Relaxed structures from a DFT study of an interstitial N2 molecule in amorphous InGaZnO4 (cooled at 270 K/ps)

They can include metastable forms and reference structures, such as a clean host or a free molecule. Learned potentials proposed many of the starting structures, and made any amorphous part.

A periodic cell (24 Ga, 24 In, 2 N, 96 O and 24 Zn atoms), relaxed in r2SCAN:
170
Lattice="12.9061 0 0 0 12.9061 0 0 0 12.9061" pbc="T T T"
O 6.876 5.544 0.007
O 2.32 6.791 0.213
Zn 5.598 2.841 0.343
O 4.179 1.499 0.446
O 4.24 4.171 0.47
Zn 6.709 7.45 0.557
O 6.254 12.203 0.584
Ga 10.593 10.424 0.737
O 10.028 4.183 0.899
O 11.329 12.084 0.911
O 7.4 2.625 1.091
O 12.158 6.06 1.131
Zn 10.386 2.27 1.338
O 8.859 10.525 1.349
O 4.913 7.257 1.442
Zn 0.708 2.008 1.453
In 7.951 4.592 1.484
O 11.437 9.027 1.55
O 1.43 10.039 1.536
O 1.602 3.83 1.572
In 3.075 8.422 1.571
In 1.204 5.894 1.773
O 3.973 12.034 2.023
O 9.532 0.816 2.289
Ga 4.176 1.056 2.283
O 8.06 7.497 2.289
Zn 7.674 1.152 2.422
Zn 10.911 5.28 2.387
In 1.92 11.92 2.396
O 2.156 1.106 2.485
O 12.026 1.739 2.541
Zn 5.891 11.715 2.486
Ga 8.234 9.317 2.563
Ga 11.152 12.862 2.685
O 6.512 9.951 2.927
Ga 2.82 3.804 3.009
Ga 4.981 6.249 2.975
O 1.415 7.643 2.959
In 12.879 9.23 3.027
O 5.908 0.654 3.125
O 4.29 2.743 3.137
O 6.464 5.063 3.099
O 3.267 5.595 3.062
O 12.704 11.604 3.135
O 9.12 4.935 3.297
O 3.694 8.818 3.65
O 12.25 4.926 3.772
Zn 5.95 3.306 3.903
Ga 7.735 6.463 3.852
O 11.665 7.698 4.011
O 9.412 9.793 3.96
O 7.753 2.402 4.065
O 5.989 7.278 4.245
Ga 5.452 9.053 4.154
O 1.724 3.255 4.356
O 2.18 12.23 4.508
Zn 2.033 1.379 4.591
In 12.57 3.02 4.59
O 10.668 12.444 4.641
Ga 9.003 3.606 4.693
Ga 10.199 8.375 4.86
O 7.683 12.294 4.915
Ga 12.364 6.287 4.999
In 2.311 7.976 5.037
O 8.943 7.093 5.083
O 0.726 9.482 5.099
Ga 9.234 11.305 5.091
In 0.07 12.096 5.137
Ga 6.952 1.159 5.386
O 10.578 2.873 5.376
N 3.924 5.44 5.527
O 0.17 1.209 5.604
O 5.401 10.149 5.632
O 5.846 2.766 5.819
N 3.717 4.408 5.829
Zn 10.157 1.027 5.93
O 8.214 4.708 5.933
O 1.072 6.423 5.897
In 3.729 12.251 5.878
O 5.61 0.07 6.227
O 10.907 9.222 6.352
Ga 6.711 11.332 6.357
O 2.811 1.245 6.492
O 11.255 6.211 6.476
O 8.409 10.475 6.565
O 8.282 1.587 6.651
Ga 9.414 5.929 6.667
Ga 12.685 9.621 6.695
O 0.269 3.747 6.794
Zn 4.326 2.319 6.861
O 3.238 7.945 6.969
O 12.712 11.421 7.035
Zn 6.684 4.065 7.052
O 2.924 10.893 7.085
Ga 1.172 5.242 7.416
O 5.785 5.714 7.39
Zn 11.383 3.464 7.538
O 10.044 12.705 7.489
In 4.51 9.564 7.604
In 1.08 1.783 7.691
O 8.818 7.317 7.706
In 9.517 9.311 7.948
Zn 7.03 6.952 8.027
O 9.978 4.618 8.133
O 5.97 10.981 8.071
O 2.818 4.942 8.158
Zn 11.812 6.884 8.241
O 0.259 8.779 8.249
Ga 8.663 0.739 8.252
O 11.969 1.799 8.388
Zn 2.097 8.455 8.524
In 4.29 6.389 8.641
In 11.792 12.541 8.644
O 4.354 2.644 8.734
O 5.583 8.141 8.734
Zn 2.262 11.4 8.809
O 7.102 3.583 8.925
O 0.328 5.866 8.949
O 1.104 12.819 9.106
O 7.177 0.261 9.21
Ga 8.906 3.648 9.235
O 10.894 10.695 9.295
O 10.795 8.011 9.359
O 9.399 1.907 9.473
O 1.698 2.644 9.493
O 3.231 9.901 9.457
Ga 3.17 3.811 9.627
O 8.412 9.492 9.714
Ga 6 11.775 9.699
In 5.888 1.83 9.755
O 2.818 7.311 9.926
O 7.554 6.595 10.026
Zn 9.389 7.042 10.215
In 12.306 9.333 10.207
Zn 11.092 2.039 10.432
O 4.638 4.997 10.371
O 4.813 0.073 10.519
In 6.689 8.525 10.567
Ga 9.634 10.449 10.658
O 11.777 0.227 10.784
In 6.736 4.864 10.863
In 1.273 6.313 10.857
Zn 0.602 3.275 10.956
O 11.706 3.804 11.026
Zn 3.771 8.816 10.977
O 6.007 10.533 11.025
O 8.847 4.136 11.051
In 0.924 0.131 11.226
O 0.64 10.737 11.165
O 2.171 4.482 11.278
O 6.482 2.749 11.486
O 0.123 7.858 11.502
O 5.131 7.576 11.614
O 8.957 11.824 11.604
O 10.204 6.426 11.858
O 10.733 9.603 11.935
Ga 10.398 4.616 12.006
Zn 8.257 2.333 12.097
Zn 10.453 12.885 12.264
O 10.037 1.829 12.358
O 1.092 1.942 12.399
In 4.186 5.957 12.443
O 7.644 8.751 12.459
Ga 1.73 10.421 12.583
O 2.27 12.221 12.644
In 4.399 12.44 12.553
O 3.34 9.581 12.693
In 7.424 10.799 12.656
Zn 2.734 3.071 12.877
In 11.482 7.644 12.883

A periodic cell (24 Ga, 24 In, 2 N, 96 O and 24 Zn atoms), relaxed in HSE06:
170
Lattice="12.9061 0 0 0 12.9061 0 0 0 12.9061" pbc="T T T"
O 6.904 5.529 0.001
O 2.326 6.798 0.245
Zn 5.586 2.85 0.318
O 4.236 4.182 0.427
O 4.181 1.498 0.467
Zn 6.723 7.428 0.556
O 6.196 12.138 0.576
Ga 10.578 10.346 0.72
O 10.035 4.143 0.891
O 11.317 11.994 0.901
O 7.388 2.622 1.066
O 12.181 6.017 1.14
Zn 10.391 2.214 1.309
O 8.85 10.47 1.327
O 4.912 7.245 1.425
Zn 0.706 1.983 1.453
In 7.958 4.567 1.467
O 11.486 8.986 1.516
O 1.599 3.818 1.587
In 3.075 8.41 1.586
O 1.455 10.076 1.565
In 1.223 5.889 1.77
O 3.934 12.041 2.108
O 9.49 0.736 2.214
Ga 4.157 1.044 2.296
O 8.051 7.507 2.272
Zn 7.664 1.148 2.406
O 11.99 1.623 2.386
Zn 10.932 5.219 2.387
O 2.133 1.089 2.511
Zn 5.847 11.703 2.491
In 1.912 11.906 2.506
Ga 8.207 9.319 2.572
Ga 11.127 12.825 2.629
Ga 4.987 6.22 2.939
O 6.491 9.941 2.933
Ga 2.79 3.795 3.037
O 3.273 5.574 3.049
O 1.412 7.644 2.958
In 12.889 9.242 3.025
O 5.903 0.66 3.103
O 6.461 5.04 3.069
O 4.248 2.725 3.158
O 12.691 11.565 3.172
O 9.094 4.939 3.263
O 3.7 8.802 3.652
O 12.237 4.954 3.82
Ga 7.743 6.46 3.81
Zn 5.925 3.291 3.886
O 7.724 2.404 4.043
O 11.66 7.754 4.013
O 9.376 9.789 3.972
O 5.994 7.242 4.213
Ga 5.46 9.015 4.157
O 1.693 3.284 4.395
Zn 1.963 1.403 4.596
Ga 8.985 3.605 4.648
O 2.107 12.264 4.586
O 10.647 12.443 4.613
In 12.575 3.161 4.839
Ga 10.181 8.386 4.869
O 7.658 12.278 4.888
Ga 12.366 6.357 4.986
O 8.96 7.065 5.046
In 2.317 8.006 5.041
O 0.733 9.452 5.115
Ga 9.216 11.319 5.073
In 12.873 12.164 5.148
O 10.546 2.813 5.173
Ga 6.929 1.147 5.353
N 3.903 5.52 5.519
O 0.143 1.252 5.667
O 5.471 10.047 5.664
O 5.843 2.77 5.815
N 3.751 4.484 5.816
Zn 10.149 1.066 5.895
O 1.082 6.439 5.883
In 3.671 12.325 5.924
O 8.284 4.669 5.969
O 5.581 0.043 6.159
Ga 6.703 11.322 6.33
O 10.909 9.221 6.359
O 2.796 1.3 6.51
O 11.272 6.242 6.468
O 8.262 1.551 6.612
O 8.439 10.538 6.588
Ga 9.445 5.934 6.661
Ga 12.686 9.643 6.693
Zn 4.313 2.38 6.858
O 0.274 3.777 6.877
Zn 6.699 4.08 7.034
O 3.237 7.982 6.957
O 12.704 11.44 7.031
O 2.967 10.92 7.113
Ga 1.21 5.293 7.396
O 5.789 5.72 7.401
O 10.11 12.79 7.488
In 4.534 9.572 7.599
In 1.105 1.757 7.746
O 8.814 7.338 7.652
In 9.512 9.315 7.941
Zn 11.581 3.64 8.004
Zn 7.04 6.963 8.023
O 5.965 11.017 8.05
Ga 8.686 0.77 8.223
O 10.023 4.698 8.229
O 2.83 4.978 8.16
Zn 11.827 6.958 8.213
O 0.256 8.793 8.252
O 12.048 1.832 8.517
Zn 2.11 8.49 8.504
O 4.38 2.669 8.73
In 4.313 6.403 8.662
O 5.587 8.148 8.728
In 11.801 12.551 8.671
Zn 2.299 11.409 8.837
O 7.119 3.604 8.916
O 0.271 5.816 8.911
O 1.113 12.807 9.132
O 7.213 0.286 9.197
Ga 8.909 3.682 9.246
O 10.896 10.704 9.305
O 9.424 1.95 9.423
O 10.785 8.031 9.355
O 1.744 2.659 9.496
O 3.24 9.893 9.461
Ga 3.192 3.832 9.622
In 5.918 1.848 9.722
O 8.406 9.481 9.694
Ga 6.047 11.792 9.68
O 2.793 7.304 9.895
O 7.567 6.594 10.021
Zn 9.406 7.037 10.232
In 12.296 9.338 10.226
O 4.638 5.005 10.365
O 4.862 0.098 10.488
Zn 11.045 1.986 10.511
In 6.682 8.523 10.555
Ga 9.627 10.419 10.65
O 11.777 0.183 10.813
In 1.245 6.291 10.774
In 6.731 4.879 10.866
Zn 0.621 3.244 10.964
O 11.708 3.779 11.008
Zn 3.746 8.797 10.981
O 6.036 10.542 10.99
O 8.843 4.127 11.07
In 0.91 0.1 11.244
O 0.626 10.71 11.22
O 2.151 4.508 11.264
O 6.467 2.764 11.458
O 0.107 7.808 11.456
O 5.117 7.547 11.565
O 8.944 11.778 11.607
O 10.234 6.399 11.86
O 10.716 9.55 11.916
Ga 10.406 4.592 12.005
Zn 8.236 2.343 12.097
O 10.004 1.778 12.33
Zn 10.43 12.83 12.292
O 1.11 1.918 12.387
In 4.154 5.973 12.438
O 7.608 8.743 12.437
O 2.344 12.21 12.547
In 4.421 12.497 12.498
Ga 1.758 10.437 12.614
In 7.407 10.779 12.65
O 3.319 9.528 12.707
Zn 2.724 3.076 12.892
In 11.527 7.591 12.881

A periodic cell (24 Ga, 24 In, 96 O and 24 Zn atoms), relaxed in r2SCAN:
168
Lattice="12.9061 0 0 0 12.9061 0 0 0 12.9061" pbc="T T T"
O 6.949 5.55 0.004
Zn 2.832 3.01 0.135
O 4.245 4.259 0.325
O 2.355 6.855 0.275
Zn 5.651 2.995 0.389
Zn 6.49 7.415 0.448
O 4.276 1.571 0.538
O 6.329 12.235 0.622
Ga 10.665 10.448 0.744
O 10.045 4.228 0.87
O 11.34 12.133 0.899
O 12.104 6.063 1.039
O 7.436 2.737 1.127
Zn 10.431 2.326 1.327
O 8.922 10.501 1.329
In 8.008 4.719 1.531
O 11.574 9.059 1.494
Zn 0.795 2.124 1.581
O 4.958 7.32 1.632
In 3.152 8.42 1.569
O 1.527 10.069 1.574
In 1.125 5.92 1.669
O 1.763 3.946 1.775
O 4.044 12.136 2.077
O 9.565 0.885 2.294
Ga 4.225 1.175 2.381
Zn 7.712 1.272 2.432
Zn 10.93 5.304 2.374
O 8.178 7.496 2.356
In 1.98 11.969 2.41
O 12.063 1.798 2.546
Ga 8.268 9.31 2.547
Zn 5.968 11.807 2.53
O 2.222 1.169 2.574
Ga 11.181 0.004 2.667
O 1.468 7.584 2.914
O 6.576 10.028 2.94
In 0.07 9.225 3.023
O 4.354 2.928 3.104
O 12.731 11.66 3.111
O 5.953 0.745 3.224
O 6.56 5.185 3.189
Ga 5.086 6.383 3.183
Ga 2.896 4.022 3.316
O 9.209 4.968 3.329
O 12.323 4.922 3.706
O 3.734 8.879 3.669
O 3.478 5.736 3.753
Ga 7.812 6.547 3.931
O 11.683 7.702 3.942
Zn 5.977 3.464 3.967
O 9.447 9.819 3.956
O 7.767 2.482 4.077
Ga 5.489 9.161 4.157
O 6.112 7.432 4.393
O 2.181 12.209 4.517
In 12.612 3.052 4.635
O 1.808 3.29 4.553
O 10.665 12.47 4.622
Zn 2.066 1.384 4.658
Ga 9.049 3.645 4.705
Ga 10.26 8.41 4.843
Ga 12.383 6.298 4.924
In 2.448 7.765 4.933
O 7.669 12.31 4.923
O 0.82 9.386 5.068
Ga 9.232 11.326 5.068
In 0.049 12.132 5.117
O 9.011 7.145 5.168
Ga 6.919 1.197 5.315
O 10.606 2.887 5.386
O 0.192 1.22 5.597
O 5.372 10.293 5.625
O 5.805 2.818 5.811
O 1.101 6.375 5.807
In 3.753 12.142 5.838
Zn 10.141 1.052 5.904
O 8.257 4.731 5.954
O 5.576 0.147 6.245
O 10.993 9.214 6.348
O 11.302 6.192 6.415
Ga 6.735 11.409 6.393
O 2.819 1.157 6.535
O 8.255 1.579 6.618
Ga 12.794 9.636 6.643
O 8.436 10.508 6.573
Ga 9.468 5.936 6.692
O 0.259 3.691 6.776
Zn 4.428 2.096 6.878
O 3.315 7.896 6.934
Zn 6.681 4.082 7.035
O 12.755 11.436 7.017
O 2.936 10.853 7.122
Ga 1.243 5.17 7.248
O 5.826 5.77 7.222
O 10.082 12.753 7.481
Zn 11.412 3.469 7.587
In 4.559 9.571 7.613
In 1.131 1.775 7.722
O 8.882 7.303 7.786
O 2.902 4.833 7.929
In 9.574 9.335 7.927
Zn 7.057 6.944 8.005
O 10.018 4.642 8.149
Zn 11.89 7 8.095
O 5.987 11.026 8.086
Ga 8.683 0.777 8.233
O 0.34 8.818 8.228
O 12.032 1.812 8.43
In 4.274 6.386 8.405
Zn 2.175 8.483 8.478
In 11.825 12.575 8.646
O 4.383 2.534 8.725
O 0.34 5.841 8.729
O 5.609 8.133 8.72
Zn 2.303 11.412 8.836
O 7.112 3.611 8.915
O 7.215 0.285 9.219
Ga 8.914 3.679 9.231
O 1.147 12.828 9.16
O 10.897 8.058 9.297
O 10.919 10.744 9.3
O 9.452 1.948 9.432
O 1.737 2.689 9.521
Ga 3.233 3.803 9.495
O 3.267 9.891 9.476
O 8.481 9.426 9.726
Ga 6.044 11.801 9.734
In 5.94 1.853 9.8
O 2.856 7.255 9.861
O 7.556 6.596 10.006
Zn 9.424 7.064 10.068
O 4.66 4.98 10.188
In 12.36 9.4 10.183
Zn 11.123 2.084 10.45
O 4.884 0.092 10.603
In 1.129 6.328 10.578
In 6.704 8.506 10.567
Ga 9.653 10.458 10.655
O 11.816 0.269 10.816
In 6.743 4.899 10.884
Zn 0.699 3.311 11.041
O 8.884 4.158 11.043
Zn 3.792 8.794 10.977
O 6.07 10.518 11.012
O 11.785 3.836 11.059
O 2.176 4.658 11.193
O 0.687 10.771 11.214
In 0.943 0.158 11.289
O 0.161 7.877 11.438
O 6.51 2.803 11.513
O 8.957 11.824 11.595
O 10.255 6.469 11.728
O 5.12 7.512 11.654
O 10.775 9.638 11.924
Ga 10.435 4.672 11.982
In 3.893 5.887 12.083
Zn 8.289 2.429 12.153
Zn 10.434 0.003 12.252
O 10.059 1.859 12.354
O 1.183 2.021 12.501
O 7.573 8.728 12.504
Ga 1.799 10.453 12.616
In 4.454 12.515 12.643
O 3.405 9.608 12.685
In 7.442 10.783 12.68
O 2.306 12.272 12.71
In 11.487 7.687 12.808
